Relaxed surfaces of MnS (F-43m)

Miller indices refer to the conventional cell with roughly a = 5.6 Å. A slab's termination, or an adsorbate's site, needn't be the most stable one. Unless it was free, the lattice is the bulk crystal's, which may come from another functional.

A (331) slab (36 Mn and 36 S atoms), relaxed in r2SCAN with the first 32 atoms held:
72
Lattice="7.8149 0 0 0 17.1634 0 0 0 26.0116" pbc="T T F"
Mn 1.954 7.692 10.945
Mn 5.861 7.692 10.945
Mn 0 16.274 10.945
Mn 3.907 16.274 10.945
S 1.954 0.467 11.262
S 5.861 0.467 11.262
S 0 9.048 11.262
S 3.907 9.048 11.262
Mn 0 4.535 12.213
Mn 3.907 4.535 12.213
Mn 1.954 13.117 12.213
Mn 5.861 13.117 12.213
S 1.954 5.891 12.53
S 5.861 5.891 12.53
S 0 14.473 12.53
S 3.907 14.473 12.53
Mn 1.954 1.378 13.481
Mn 5.861 1.378 13.481
Mn 0 9.96 13.481
Mn 3.907 9.96 13.481
S 0 2.734 13.798
S 3.907 2.734 13.798
S 1.954 11.316 13.798
S 5.861 11.316 13.798
Mn 1.954 6.803 14.75
Mn 5.861 6.803 14.75
Mn 0 15.384 14.75
Mn 3.907 15.384 14.75
S 0 8.159 15.067
S 3.907 8.159 15.067
S 1.954 16.74 15.067
S 5.861 16.74 15.067
S 1.996 1.678 7.337
S 5.903 1.678 7.337
Mn 0.062 0.542 7.726
Mn 3.97 0.542 7.726
S 3.903 15.504 8.607
S 7.811 15.504 8.607
S 1.975 6.937 8.681
S 5.882 6.937 8.681
Mn 0.041 5.739 8.985
Mn 3.948 5.739 8.985
Mn 1.945 14.512 9.376
Mn 5.852 14.512 9.376
Mn 1.939 2.291 9.651
Mn 5.846 2.291 9.651
S 2.034 12.262 9.905
S 5.942 12.262 9.905
S 3.899 3.6 9.998
S 7.807 3.6 9.998
Mn 0.091 11.243 10.7
Mn 3.999 11.243 10.7
Mn 3.893 3.624 16.103
Mn 7.8 3.624 16.103
Mn 1.956 12.328 16.118
Mn 5.864 12.328 16.118
S 3.89 13.632 16.245
S 7.798 13.632 16.245
S 1.946 4.985 16.301
S 5.854 4.985 16.301
Mn 1.988 0.939 17.005
Mn 5.895 0.939 17.005
Mn 3.898 9.225 17.355
Mn 7.806 9.225 17.355
S 1.96 10.472 17.524
S 5.868 10.472 17.524
S 0.016 1.918 17.748
S 3.923 1.918 17.748
Mn 1.992 6.546 18.125
Mn 5.899 6.546 18.125
S 0.022 7.434 18.934
S 3.929 7.434 18.934

A (221) slab (24 Mn and 24 S atoms), relaxed in r2SCAN with the first 20 atoms held:
48
Lattice="7.8149 0 0 3.9074 11.8071 0 0 0 24.8809" pbc="T T F"
S 3.907 3.296 10.366
S 7.815 3.296 10.366
Mn 3.907 10.514 10.827
Mn 7.815 10.514 10.827
S 1.954 0.021 11.288
S 5.861 0.021 11.288
Mn 5.861 7.239 11.749
Mn 9.769 7.239 11.749
S 3.907 8.553 12.21
S 7.815 8.553 12.21
Mn 3.907 3.964 12.671
Mn 7.815 3.964 12.671
S 1.954 5.278 13.132
S 5.861 5.278 13.132
Mn 1.954 0.689 13.593
Mn 5.861 0.689 13.593
S 3.907 2.003 14.054
S 7.815 2.003 14.054
Mn 3.907 9.221 14.515
Mn 7.815 9.221 14.515
S 1.998 1.617 7.54
S 5.906 1.617 7.54
Mn 3.972 0.439 7.801
Mn 7.879 0.439 7.801
S 3.898 9.963 8.425
S 7.805 9.963 8.425
Mn 5.846 8.925 9.14
Mn 9.753 8.925 9.14
S 5.944 6.621 9.365
S 9.851 6.621 9.365
Mn 1.949 2.004 9.897
Mn 5.856 2.004 9.897
Mn 4.001 5.56 10.104
Mn 7.908 5.56 10.104
S 5.865 10.533 14.9
S 9.773 10.533 14.9
Mn 5.861 6.025 15.558
Mn 9.768 6.025 15.558
S 3.889 7.3 15.793
S 7.797 7.3 15.793
Mn 3.903 2.796 16.459
Mn 7.81 2.796 16.459
S 1.964 4.019 16.739
S 5.871 4.019 16.739
Mn 1.995 0.017 16.925
Mn 5.903 0.017 16.925
S 3.933 0.828 17.809
S 7.841 0.828 17.809

A (531) slab (44 Mn and 44 S atoms), relaxed in r2SCAN with the first 40 atoms held:
88
Lattice="6.8046 0 0 2.4637 26.7585 0 0 0 25.7248" pbc="T T F"
S 1.177 4.784 10.877
S 6.896 11.473 10.877
S 5.811 18.163 10.877
S 4.726 24.852 10.877
Mn 5.719 5.548 11.111
Mn 4.634 12.238 11.111
Mn 3.549 18.928 11.111
Mn 2.464 25.617 11.111
S 6.823 1.153 11.811
S 5.738 7.843 11.811
S 4.653 14.533 11.811
S 3.567 21.222 11.811
Mn 4.561 1.918 12.045
Mn 3.476 8.608 12.045
Mn 2.39 15.298 12.045
Mn 8.11 21.987 12.045
S 4.579 4.213 12.746
S 3.494 10.903 12.746
S 2.409 17.592 12.746
S 8.128 24.282 12.746
Mn 2.317 4.978 12.979
Mn 1.232 11.668 12.979
Mn 6.951 18.357 12.979
Mn 5.866 25.047 12.979
S 3.421 0.583 13.68
S 2.335 7.273 13.68
S 8.055 13.962 13.68
S 6.97 20.652 13.68
Mn 1.159 1.348 13.913
Mn 6.878 8.037 13.913
Mn 5.793 14.727 13.913
Mn 4.708 21.417 13.913
S 1.177 3.642 14.614
S 6.896 10.332 14.614
S 5.811 17.022 14.614
S 4.726 23.711 14.614
Mn 5.719 4.407 14.848
Mn 4.634 11.097 14.848
Mn 3.549 17.787 14.848
Mn 2.464 24.476 14.848
S 4.571 25.556 7.148
Mn 2.866 26.752 7.883
S 6.937 2.305 7.993
S 3.779 22.721 7.964
S 4.508 15.225 8.129
Mn 4.924 3.056 8.826
Mn 2.797 16.424 8.84
Mn 8.538 23.157 8.76
S 2.589 18.741 8.935
S 4.728 5.385 8.955
S 3.723 12.393 8.972
S 8.043 25.446 9.028
Mn 5.731 26.121 9.104
Mn 2.712 6.157 9.728
Mn 1.671 12.834 9.745
Mn 7.375 19.469 9.715
S 3.399 1.648 9.944
S 2.526 8.484 9.858
S 6.982 21.799 9.91
S 7.959 15.125 9.974
Mn 1.157 2.491 10.121
Mn 5.66 15.854 10.072
Mn 4.666 22.565 10.101
Mn 7.298 9.147 10.634
S 5.597 6.722 15.447
Mn 8.517 21.163 15.412
S 0.034 0.02 15.56
S 4.836 13.356 15.586
S 3.698 20.054 15.562
Mn 4.541 0.682 15.812
Mn 7.603 16.199 15.768
Mn 3.352 7.518 15.877
Mn 7.134 13.457 15.941
Mn 1.684 10.842 16.346
S 4.524 3.013 16.36
Mn 6.234 24.18 16.362
S 3.665 9.752 16.542
Mn 2.917 14.289 16.582
S 8.283 23.173 16.576
Mn 2.378 3.926 16.819
S 2.777 16.58 16.765
Mn 7.2 6.014 16.898
Mn 1.553 0.545 17.301
Mn 6.458 3.289 17.529
S 6.003 26.18 17.544
S 2.518 6.129 17.613
S 1.54 12.742 17.694
S 1.48 2.525 18.549
